Relaxed crystal structures

In4Sb3Se (I4/mmm), relaxed in r2SCAN+rVV10:
{"group": "I4/mmm", "cell": {"a": 5.991, "c": 11.978}, "sites": [["In", "4c", 0, 0.5, 0], ["In", "4e", 0, 0, 0.2408], ["Se", "2a", 0, 0, 0], ["Sb", "2b", 0, 0, 0.5], ["Sb", "4d", 0, 0.5, 0.25]]}

In3Se4 (Fd-3m), relaxed in r2SCAN+rVV10:
{"group": "Fd-3m", "origin": 2, "cell": {"a": 11.51}, "sites": [["In", "8a", 0.125, 0.125, 0.125], ["In", "16d", 0.5, 0.5, 0.5], ["Se", "32e", 0.2579, 0.2579, 0.2579]]}

Sb3Se2 (C2/m), relaxed in r2SCAN+rVV10:
{"group": "C2/m", "cell": {"a": 7.132, "b": 4.124, "c": 10.038, "beta": 108.83}, "sites": [["Sb", "2a", 0, 0, 0], ["Sb", "4i", 0.2081, 0, 0.5851], ["Se", "4i", 0.4082, 0, 0.1715]]}

In5Se8 (P-42m), relaxed in r2SCAN+rVV10:
{"group": "P-42m", "cell": {"a": 5.675, "c": 11.925}, "sites": [["In", "1a", 0, 0, 0], ["In", "4m", 0, 0.5, 0.2583], ["Se", "4n", 0.2761, 0.2761, 0.1142], ["Se", "4n", 0.2479, 0.2479, 0.6103]]}

In5Se8 (F-43m), relaxed in r2SCAN:
{"group": "F-43m", "cell": {"a": 11.231}, "sites": [["In", "4a", 0, 0, 0], ["In", "16e", 0.3843, 0.3843, 0.3843], ["Se", "16e", 0.1345, 0.1345, 0.1345], ["Se", "16e", 0.6248, 0.6248, 0.6248]]}

In5Se8 (P-42m), relaxed in r2SCAN:
{"group": "P-42m", "cell": {"a": 5.719, "c": 12.237}, "sites": [["In", "1a", 0, 0, 0], ["In", "4m", 0, 0.5, 0.2536], ["Se", "4n", 0.2729, 0.2729, 0.1134], ["Se", "4n", 0.2518, 0.2518, 0.6191]]}
